Relaxed structures from a DFT study of HNEt2 adsorbed on Si(100)-(2×1), with one OH and one H on each dimer, and every OH on the same side of the row

They can include metastable forms and reference structures, such as a clean host or a free molecule. Learned potentials proposed many of the starting structures, and made any amorphous part.

A slab (C4H35NO4Si56), relaxed in r2SCAN+rVV10 with the first 32 atoms held:
100
Lattice="10.8715 0 0 0 10.8715 0 0 0 32" pbc="T T F"
H 0.806 0.806 5.006
H 6.239 0.804 5
H 1.912 1.912 5.006
H 7.35 1.914 5
H 3.524 3.524 5.006
H 8.957 3.522 5
H 4.63 4.63 5.006
H 10.068 4.632 5
H 0.804 6.239 5
H 6.242 6.242 5.006
H 7.348 7.348 5.006
H 1.914 7.35 5
H 3.522 8.957 5
H 8.959 8.959 5.006
H 4.632 10.068 5
H 10.066 10.066 5.006
Si 0 0 5.928
Si 5.436 0 5.928
Si 2.718 2.718 5.928
Si 8.154 2.718 5.928
Si 0 5.436 5.928
Si 5.436 5.436 5.928
Si 2.718 8.154 5.928
Si 8.154 8.154 5.928
Si 4.077 1.359 7.287
Si 9.513 1.359 7.287
Si 1.359 4.077 7.287
Si 6.795 4.077 7.287
Si 4.077 6.795 7.287
Si 9.513 6.795 7.287
Si 1.359 9.513 7.287
Si 6.795 9.513 7.287
Si 8.133 0.025 8.643
Si 5.46 2.706 8.645
Si 10.847 2.739 8.643
Si 8.169 5.41 8.644
Si 2.697 5.462 8.645
Si 0.03 8.136 8.644
Si 5.41 8.174 8.643
Si 2.734 10.844 8.644
Si 1.348 1.35 9.922
Si 4.085 4.093 9.927
Si 6.777 6.782 9.923
Si 9.524 9.523 9.918
Si 6.799 1.366 10.075
Si 9.509 4.074 10.077
Si 1.37 6.803 10.084
Si 4.066 9.501 10.08
Si 2.737 2.699 11.208
Si 8.179 8.126 11.2
Si 10.868 0.002 11.273
Si 5.423 5.449 11.287
Si 5.433 10.868 11.447
Si 8.157 2.717 11.487
Si 0.01 5.432 11.458
Si 2.729 8.143 11.514
Si 6.873 9.421 12.639
Si 4.013 1.417 12.704
Si 1.449 3.994 12.665
Si 6.725 4.138 12.739
Si 9.451 6.851 12.708
Si 9.574 1.299 12.773
Si 4.133 6.719 12.824
Si 1.292 9.579 12.751
Si 2.216 0.523 13.932
Si 0.522 2.251 13.943
Si 4.929 3.199 13.93
Si 7.666 5.933 13.934
Si 5.988 7.677 13.945
Si 10.347 8.651 13.929
Si 8.614 10.336 13.916
Si 3.174 4.88 14.003
H 2.599 0.202 15.339
H 5.303 2.766 15.312
H 8.056 5.586 15.335
H 10.649 8.274 15.342
O 7.973 10.602 15.443
O 0.13 2.748 15.482
O 2.58 5.118 15.51
O 5.695 8.235 15.501
H 6.263 8.978 15.745
H 0.699 3.456 15.811
H 2.195 8.059 15.797
H 8.492 0.281 16.037
H 3.145 5.689 16.169
H 3.323 9.154 16.599
H 5.455 4.442 16.844
C 2.461 8.506 16.758
H 4.585 7.155 16.86
H 1.624 9.123 17.087
N 3.856 6.57 17.269
H 6.443 5.758 17.485
C 5.684 5.017 17.743
C 2.782 7.43 17.775
H 1.906 6.801 17.966
C 4.438 5.69 18.283
H 6.111 4.337 18.481
H 3.683 4.945 18.555
H 3.069 7.886 18.734
H 4.674 6.255 19.196

A slab (C4H35NO4Si56), relaxed in r2SCAN+rVV10 with the first 32 atoms held:
100
Lattice="10.8715 0 0 0 10.8715 0 0 0 32" pbc="T T F"
H 0.806 0.806 5.006
H 6.239 0.804 5
H 1.912 1.912 5.006
H 7.35 1.914 5
H 3.524 3.524 5.006
H 8.957 3.522 5
H 4.63 4.63 5.006
H 10.068 4.632 5
H 0.804 6.239 5
H 6.242 6.242 5.006
H 7.348 7.348 5.006
H 1.914 7.35 5
H 3.522 8.957 5
H 8.959 8.959 5.006
H 4.632 10.068 5
H 10.066 10.066 5.006
Si 0 0 5.928
Si 5.436 0 5.928
Si 2.718 2.718 5.928
Si 8.154 2.718 5.928
Si 0 5.436 5.928
Si 5.436 5.436 5.928
Si 2.718 8.154 5.928
Si 8.154 8.154 5.928
Si 4.077 1.359 7.287
Si 9.513 1.359 7.287
Si 1.359 4.077 7.287
Si 6.795 4.077 7.287
Si 4.077 6.795 7.287
Si 9.513 6.795 7.287
Si 1.359 9.513 7.287
Si 6.795 9.513 7.287
Si 8.13 0.021 8.644
Si 5.45 2.691 8.644
Si 10.852 2.742 8.645
Si 8.184 5.418 8.643
Si 2.695 5.456 8.644
Si 0.018 8.123 8.642
Si 5.415 8.178 8.644
Si 2.745 10.858 8.643
Si 1.37 1.371 9.926
Si 4.062 4.063 9.926
Si 6.809 6.805 9.919
Si 9.504 9.5 9.918
Si 6.789 1.355 10.078
Si 9.521 4.084 10.082
Si 1.352 6.785 10.08
Si 4.084 9.522 10.078
Si 5.471 5.403 11.202
Si 0.029 10.838 11.204
Si 2.704 2.729 11.287
Si 8.149 8.161 11.272
Si 5.44 0 11.497
Si 8.161 2.711 11.456
Si 0.011 5.425 11.505
Si 2.719 8.154 11.45
Si 9.605 1.264 12.641
Si 4.166 6.706 12.631
Si 4.004 1.426 12.746
Si 6.738 4.13 12.721
Si 9.45 6.864 12.739
Si 1.302 9.571 12.72
Si 1.408 3.999 12.817
Si 6.862 9.455 12.785
Si 2.206 0.495 13.945
Si 4.94 3.225 13.943
Si 3.26 4.971 13.928
Si 7.647 5.933 13.932
Si 5.904 7.612 13.921
Si 10.376 8.663 13.94
Si 8.69 10.407 13.948
Si 0.436 2.16 13.989
H 2.58 0.088 15.335
H 5.316 2.881 15.349
H 7.984 5.569 15.343
H 10.752 8.303 15.342
O 5.253 7.872 15.445
O 8.325 0.065 15.481
O 10.668 2.392 15.477
O 2.929 5.557 15.466
H 3.494 6.299 15.722
H 8.903 0.783 15.778
H 5.765 8.421 16.046
H 0.212 3.138 16.091
H 10.301 5.696 16.44
H 1.493 4.742 16.536
H 2.394 2.087 16.968
N 0.763 4.225 17.026
H 8.976 3.692 17.176
H 3.37 3.512 17.345
C 10.55 5.158 17.359
C 2.629 2.818 17.745
C 9.316 4.448 17.886
H 8.507 5.165 18.033
H 0.025 5.905 18.088
C 1.375 3.554 18.179
H 3.077 2.287 18.585
H 0.651 2.849 18.595
H 9.506 3.962 18.845
H 1.61 4.283 18.969

A slab (C4H35NO4Si56), relaxed in r2SCAN+rVV10 with the first 32 atoms held:
100
Lattice="10.8715 0 0 0 10.8715 0 0 0 32" pbc="T T F"
H 0.806 0.806 5.006
H 6.239 0.804 5
H 1.912 1.912 5.006
H 7.35 1.914 5
H 3.524 3.524 5.006
H 8.957 3.522 5
H 4.63 4.63 5.006
H 10.068 4.632 5
H 0.804 6.239 5
H 6.242 6.242 5.006
H 7.348 7.348 5.006
H 1.914 7.35 5
H 3.522 8.957 5
H 8.959 8.959 5.006
H 4.632 10.068 5
H 10.066 10.066 5.006
Si 0 0 5.928
Si 5.436 0 5.928
Si 2.718 2.718 5.928
Si 8.154 2.718 5.928
Si 0 5.436 5.928
Si 5.436 5.436 5.928
Si 2.718 8.154 5.928
Si 8.154 8.154 5.928
Si 4.077 1.359 7.287
Si 9.513 1.359 7.287
Si 1.359 4.077 7.287
Si 6.795 4.077 7.287
Si 4.077 6.795 7.287
Si 9.513 6.795 7.287
Si 1.359 9.513 7.287
Si 6.795 9.513 7.287
Si 8.133 0.025 8.644
Si 5.462 2.705 8.644
Si 10.847 2.739 8.644
Si 8.168 5.41 8.644
Si 2.697 5.46 8.645
Si 0.03 8.136 8.643
Si 5.411 8.175 8.645
Si 2.734 10.843 8.642
Si 1.351 1.348 9.92
Si 4.087 4.09 9.926
Si 6.779 6.782 9.925
Si 9.526 9.524 9.919
Si 6.801 1.369 10.077
Si 9.506 4.074 10.078
Si 1.368 6.802 10.082
Si 4.069 9.505 10.08
Si 2.746 2.688 11.206
Si 8.187 8.122 11.201
Si 10.866 0.008 11.273
Si 5.421 5.449 11.287
Si 5.435 0.003 11.451
Si 8.156 2.719 11.496
Si 0.007 5.43 11.456
Si 2.728 8.145 11.505
Si 1.449 3.984 12.644
Si 6.881 9.426 12.63
Si 4.02 1.421 12.723
Si 6.719 4.143 12.745
Si 9.455 6.85 12.718
Si 1.294 9.582 12.741
Si 9.577 1.303 12.784
Si 4.126 6.721 12.818
Si 2.22 0.512 13.938
Si 0.534 2.254 13.949
Si 4.921 3.219 13.95
Si 7.659 5.942 13.938
Si 5.982 7.687 13.927
Si 10.359 8.653 13.931
Si 8.618 10.332 13.919
Si 3.15 4.885 13.992
H 2.598 0.154 15.341
H 5.298 2.817 15.341
H 8.03 5.6 15.347
H 10.684 8.291 15.345
O 7.967 10.589 15.444
O 0.168 2.78 15.483
O 2.513 5.129 15.478
O 5.67 8.264 15.473
H 6.25 8.993 15.732
H 0.733 3.508 15.777
H 8.481 0.262 16.047
H 2.262 8.317 16.043
H 2.948 5.869 16.088
H 4.332 7.376 16.583
N 3.496 6.967 17.003
C 2.46 8.004 17.072
H 4.512 4.493 17.375
H 1.542 7.532 17.436
H 5.797 5.687 17.593
H 3.744 9.672 17.568
H 2.027 9.973 17.838
C 2.813 9.219 17.917
C 4.897 5.263 18.046
C 3.856 6.343 18.279
H 2.944 5.912 18.706
H 5.185 4.791 18.986
H 4.234 7.079 18.999
H 2.926 8.966 18.972

A slab (C4H35NO4Si56), relaxed in r2SCAN+rVV10 with the first 32 atoms held:
100
Lattice="10.8715 0 0 0 10.8715 0 0 0 32" pbc="T T F"
H 0.806 0.806 5.006
H 6.239 0.804 5
H 1.912 1.912 5.006
H 7.35 1.914 5
H 3.524 3.524 5.006
H 8.957 3.522 5
H 4.63 4.63 5.006
H 10.068 4.632 5
H 0.804 6.239 5
H 6.242 6.242 5.006
H 7.348 7.348 5.006
H 1.914 7.35 5
H 3.522 8.957 5
H 8.959 8.959 5.006
H 4.632 10.068 5
H 10.066 10.066 5.006
Si 0 0 5.928
Si 5.436 0 5.928
Si 2.718 2.718 5.928
Si 8.154 2.718 5.928
Si 0 5.436 5.928
Si 5.436 5.436 5.928
Si 2.718 8.154 5.928
Si 8.154 8.154 5.928
Si 4.077 1.359 7.287
Si 9.513 1.359 7.287
Si 1.359 4.077 7.287
Si 6.795 4.077 7.287
Si 4.077 6.795 7.287
Si 9.513 6.795 7.287
Si 1.359 9.513 7.287
Si 6.795 9.513 7.287
Si 8.133 0.025 8.643
Si 5.463 2.707 8.644
Si 10.846 2.74 8.643
Si 8.164 5.411 8.646
Si 2.697 5.46 8.645
Si 0.032 8.137 8.643
Si 5.411 8.174 8.645
Si 2.735 10.839 8.642
Si 1.349 1.345 9.913
Si 4.089 4.093 9.927
Si 6.772 6.781 9.932
Si 9.526 9.523 9.917
Si 6.8 1.37 10.076
Si 9.504 4.074 10.076
Si 1.369 6.803 10.083
Si 4.068 9.5 10.083
Si 2.749 2.682 11.195
Si 8.188 8.12 11.199
Si 10.865 0.01 11.27
Si 5.409 5.454 11.303
Si 5.436 0 11.447
Si 8.154 2.721 11.496
Si 0.005 5.432 11.452
Si 2.729 8.14 11.515
Si 1.45 3.978 12.624
Si 6.882 9.423 12.624
Si 4.017 1.415 12.716
Si 6.721 4.148 12.747
Si 9.454 6.849 12.72
Si 1.292 9.584 12.736
Si 9.577 1.305 12.782
Si 4.118 6.721 12.854
Si 2.218 0.51 13.937
Si 0.536 2.256 13.942
Si 4.924 3.208 13.941
Si 7.654 5.948 13.944
Si 5.983 7.705 13.948
Si 10.361 8.655 13.928
Si 8.618 10.333 13.913
Si 3.138 4.856 14
H 2.596 0.148 15.34
H 5.305 2.791 15.326
H 8.032 5.597 15.35
H 10.697 8.297 15.34
O 7.968 10.597 15.438
O 0.192 2.809 15.47
O 2.42 4.989 15.472
O 5.695 8.304 15.477
H 0.782 3.535 15.73
H 6.268 9.049 15.707
H 8.497 0.252 16.045
H 2.886 5.346 16.32
H 5.267 5.81 16.343
H 3.422 7.721 16.323
H 1.129 7.033 17.085
C 5.019 5.759 17.408
C 3.224 7.461 17.365
H 4.701 3.625 17.493
N 3.588 6.051 17.549
H 1.475 8.708 17.526
C 1.762 7.671 17.703
H 6.372 4.121 17.77
H 5.628 6.529 17.899
C 5.332 4.383 17.961
H 3.867 8.113 17.972
H 3.274 5.744 18.466
H 1.563 7.442 18.754
H 5.167 4.349 19.041
